Relaxed surfaces of BaGa4Se7 (Pc)

Miller indices refer to the conventional cell with roughly a = 7.6 Å, b = 6.5 Å, c = 14.7 Å, beta = 121.2°. A slab's termination, or an adsorbate's site, needn't be the most stable one. Unless it was free, the lattice is the bulk crystal's, which may come from another functional.

A (10-1) slab (4 Ba, 16 Ga and 28 Se atoms), relaxed in r2SCAN+rVV10 with the first 21 atoms held:
48
Lattice="6.5232 0 0 0 12.5979 0 0 0 31.556" pbc="T T F"
Se 0.064 9.095 12.073
Se 0.027 3.351 12.184
Se 5.65 0.083 13.528
Ga 3.329 0.571 13.788
Se 3.063 3.037 13.892
Ba 0.951 6.277 13.94
Se 3.386 9.266 13.945
Ga 5.637 10.332 13.888
Se 4.231 6.181 15.548
Ga 4.337 3.824 15.836
Ga 2.238 10.292 15.819
Se 6.46 2.781 15.897
Se 2.562 0.03 15.975
Se 6.496 9.634 16.008
Se 0.873 6.366 17.352
Ga 3.194 6.854 17.612
Ga 0.886 4.017 17.712
Se 3.46 9.321 17.716
Se 3.138 2.951 17.769
Ba 5.573 12.56 17.764
Se 2.292 12.464 19.372
Se 4.234 6.262 7.903
Se 6.439 2.722 8.323
Ga 4.611 4.138 8.578
Ga 3.156 7.002 9.94
Se 3.326 9.44 9.891
Se 0.85 6.419 10
Se 3.167 2.954 10.091
Ga 0.955 4.081 10.091
Ba 5.479 12.21 10.445
Se 2.301 12.47 11.696
Ga 2.252 10.06 11.91
Ga 4.299 4.024 12.014
Se 4.003 6.352 12.133
Se 6.439 9.306 19.473
Ga 2.133 10.141 19.592
Se 0.014 3.306 19.824
Ga 4.214 3.854 19.754
Se 3.96 6.265 19.817
Ba 0.726 6.432 20.773
Se 5.572 0.033 21.23
Ga 3.276 0.69 21.498
Ga 5.477 10.297 21.464
Se 3.251 9.21 21.584
Se 3.158 3.076 21.703
Ga 1.816 10.509 23.024
Se 6.483 9.15 23.363
Se 2.279 0.036 23.603

A (010) slab (4 Ba, 16 Ga and 28 Se atoms), relaxed in r2SCAN+rVV10 with the first 16 atoms held:
48
Lattice="7.6483 0 0 0.0513 12.5978 0 0 0 28.7926" pbc="T T F"
Se 5.471 6.395 12.104
Ga 1.926 8.581 12.158
Ga 5.768 8.751 12.21
Ba 0.012 0.007 13.446
Ga 3.793 2.251 13.51
Se 3.475 12.501 13.523
Se 5.833 9.793 14.333
Se 5.916 2.94 14.369
Se 2.118 9.238 14.423
Se 1.984 3.495 14.46
Se 7.273 6.202 15.27
Ba 3.862 6.306 15.347
Ga 7.643 8.55 15.283
Ga 5.725 2.282 16.634
Ga 1.918 2.452 16.583
Se 1.621 0.096 16.689
Se 2.356 8.836 7.652
Se 3.831 2.986 8.062
Se 7.04 6.421 8.574
Ga 0.582 8.412 8.901
Ba 3.781 6.305 9.114
Ga 2.235 2.367 9.818
Ga 5.374 2.331 9.857
Se 1.674 0.098 10.077
Se 5.818 0.058 10.343
Se 7.59 3.272 10.59
Ga 7.397 5.69 10.846
Se 3.85 9.543 10.928
Se 0.055 9.653 10.963
Ga 3.731 12.046 11.184
Se 3.81 3.392 11.406
Se 1.878 6.239 11.793
Se 5.727 12.538 17
Se 7.66 9.691 17.387
Ga 7.529 5.748 17.609
Se 3.854 3.354 17.829
Se 7.648 3.244 17.865
Ga 3.599 11.989 17.946
Se 3.792 9.571 18.202
Se 2.019 6.357 18.449
Se 5.524 6.397 18.715
Ga 1.576 8.63 18.936
Ga 6.085 8.666 18.975
Ba 7.579 0.006 19.679
Ga 4.381 2.113 19.891
Se 3.19 0.122 20.219
Se 7.681 9.285 20.731
Se 6.155 2.537 21.14

A (001) slab (4 Ba, 16 Ga and 28 Se atoms), relaxed in r2SCAN+rVV10 with the first 12 atoms held:
48
Lattice="6.5232 0 0 0 15.2967 0 0 0 28.3978" pbc="T T F"
Se 0.064 1.984 11.981
Se 0.064 9.632 11.981
Ga 3.194 7.532 14.199
Ga 3.194 15.18 14.199
Se 3.961 2.073 14.731
Se 0.873 7.273 14.688
Se 3.961 9.721 14.731
Se 0.873 14.922 14.688
Ba 0.951 3.862 14.792
Ba 0.951 11.511 14.792
Se 4.231 5.471 14.881
Se 4.231 13.119 14.881
Se 2.567 13.469 8.187
Se 3.404 5.419 8.333
Se 5.709 11.054 8.253
Se 5.307 3.916 8.403
Se 1.826 1.645 8.484
Se 2.326 9.125 8.513
Ga 3.382 11.305 8.671
Ba 5.266 0.503 9.016
Ba 5.542 7.854 9.072
Ga 2.187 13.579 10.544
Ga 2.51 5.574 10.607
Ga 5.838 11.451 10.624
Ga 2.103 1.907 10.762
Ga 5.683 3.855 10.811
Ga 2.174 9.361 10.931
Se 0.268 5.902 11.356
Se 3.401 11.492 11.356
Se 6.504 13.587 11.364
Se 3.423 0.016 11.649
Se 3.55 7.55 11.687
Se 3.435 3.756 11.813
Ga 4.257 1.864 17.108
Ga 0.992 7.626 17.075
Ga 0.972 15.115 17.094
Ga 4.284 9.601 17.157
Ga 4.329 5.676 17.263
Ga 4.324 13.251 17.305
Se 0.088 2.023 17.542
Se 0.078 9.716 17.648
Se 0.107 5.53 17.864
Se 0.04 13.188 18.04
Se 3.068 11.406 18.084
Se 3.2 7.628 18.159
Se 3.182 15.259 18.161
Se 3.343 3.742 18.328
Ga 5.822 3.592 19.803

A (012) slab (6 Ba, 24 Ga and 42 Se atoms), relaxed in r2SCAN+rVV10 with the first 34 atoms held:
72
Lattice="7.6483 0 0 0.0513 18.136 0 0 0 30.4445" pbc="T T F"
Se 1.621 7.803 12.431
Se 5.872 7.504 12.51
Ga 7.532 15.749 12.567
Ga 3.682 6.583 12.661
Se 2.066 2.34 12.903
Se 5.916 11.447 12.866
Ga 7.592 1.243 13.005
Se 5.782 2.79 13.239
Se 1.984 11.767 13.328
Se 2.073 15.566 13.482
Se 5.471 15.476 13.778
Ga 5.725 9.361 13.966
Ga 1.918 9.516 14.052
Se 3.424 5.254 14.625
Ba 7.661 5.381 14.645
Se 3.776 0.368 15.233
Se 0.005 0.364 15.335
Ga 1.926 16.956 15.388
Se 7.626 9.151 15.508
Se 3.855 9.253 15.507
Ga 5.768 17.037 15.546
Se 7.273 13.065 15.838
Ba 3.862 13.081 15.966
Ga 3.793 6.894 16.304
Se 5.872 2.812 17.042
Se 1.621 3.11 16.962
Ga 7.532 11.056 17.098
Ga 3.682 1.89 17.192
Se 5.916 6.754 17.397
Se 2.118 15.783 17.434
Ga 7.643 14.686 17.536
Se 5.833 16.234 17.771
Se 1.984 7.074 17.859
Se 2.073 10.873 18.013
Se 1.788 12.588 7.864
Se 5.904 12.363 7.992
Ga 3.785 11.672 8.664
Se 3.913 16.053 8.7
Ga 5.48 14.31 9.363
Ga 2.254 14.406 9.368
Se 3.955 2.051 9.542
Se 7.654 3.969 9.757
Se 3.518 9.782 10.036
Ba 0.275 10.666 10.411
Se 7.671 14.242 10.587
Ga 2.128 3.291 10.686
Se 3.775 5.191 10.71
Ga 5.569 3.393 10.857
Se 3.849 13.66 11.085
Se 7.321 17.77 11.284
Ga 3.803 11.356 11.837
Ba 3.965 17.978 11.831
Se 5.465 10.844 18.216
Ga 5.813 4.691 18.559
Ga 2.033 4.796 18.611
Ba 0.085 0.619 18.84
Se 3.38 0.532 19.151
Se 3.758 13.941 19.766
Ga 1.946 12.413 19.894
Se 7.63 13.873 19.865
Ga 5.602 12.485 19.988
Se 0.121 4.503 20.121
Se 3.964 4.471 20.139
Ba 3.681 8.821 20.301
Ga 4.565 2.104 20.418
Se 6.955 8.285 20.358
Ga 0.691 6.614 21.194
Se 6.337 1.488 21.597
Ga 7.46 10.217 21.593
Se 1.922 11.106 21.941
Se 5.502 11.345 22.107
Se 2.432 6.858 22.532

A (11-1) slab (6 Ba, 24 Ga and 42 Se atoms), relaxed in r2SCAN+rVV10 with the first 31 atoms held:
72
Lattice="10.0523 0 0 0.039 12.5978 0 0 0 30.7337" pbc="T T F"
Se 7.077 12.546 12.334
Se 1.468 3.498 12.863
Se 1.594 9.242 12.907
Se 3.211 12.505 13.094
Ga 3.461 2.255 13.318
Se 5.65 6.4 13.326
Ga 5.807 8.756 13.594
Ga 7.891 5.719 13.876
Se 8.059 9.622 13.935
Se 7.79 3.253 14.146
Se 9.798 0.103 14.333
Ga 0.041 2.46 14.439
Ba 2.322 6.314 14.75
Se 4.48 9.803 15.248
Se 4.519 2.95 15.348
Ba 6.446 0.018 15.785
Se 9.059 6.256 15.879
Ga 8.737 8.593 16.025
Se 0.924 9.558 16.326
Ga 0.68 12.025 16.461
Se 0.736 3.33 16.606
Ga 2.903 2.297 16.948
Se 4.967 6.216 16.905
Ga 5.24 8.564 17.149
Se 2.844 12.559 17.297
Se 7.287 3.511 17.826
Se 7.413 9.255 17.87
Se 9.03 12.518 18.057
Ga 9.281 2.269 18.281
Se 1.417 6.413 18.289
Ga 1.574 8.769 18.557
Se 8.789 0.116 7.943
Se 5.975 3.406 7.884
Se 10.03 6.323 8.205
Ga 7.757 1.977 8.569
Se 2.115 3.097 8.743
Se 2.13 9.829 8.946
Ga 0.232 8.503 9.051
Se 4.178 0.073 9.277
Ga 1.807 5.322 9.303
Ga 4.355 2.439 9.372
Ba 6.878 5.948 10.08
Se 8.453 9.377 10.186
Ba 0.791 0.286 10.48
Se 8.74 3.091 10.472
Se 3.353 6.378 10.676
Ga 2.878 8.749 10.96
Se 5.144 9.571 11.341
Ga 4.896 12.055 11.469
Se 4.959 3.306 11.608
Ga 7.126 2.281 12.007
Se 9.416 6.17 12.11
Ga 9.467 8.553 12.223
Ga 3.675 5.784 18.877
Se 3.807 9.658 18.885
Se 3.577 3.299 19.135
Se 5.455 0.211 19.603
Ga 5.899 2.626 19.559
Ba 8.113 6.445 19.899
Se 10.034 9.555 20.113
Se 0.35 2.866 20.353
Ba 1.737 12.265 20.439
Se 4.692 6.362 20.948
Ga 6.926 11.644 21.039
Ga 4.429 8.722 21.061
Ga 8.493 2.149 21.495
Se 6.632 3.503 21.688
Se 6.64 9.444 21.681
Ga 1.009 8.328 21.932
Se 8.724 12.547 22.279
Se 10.046 6.437 22.494
Se 2.85 9.661 22.61
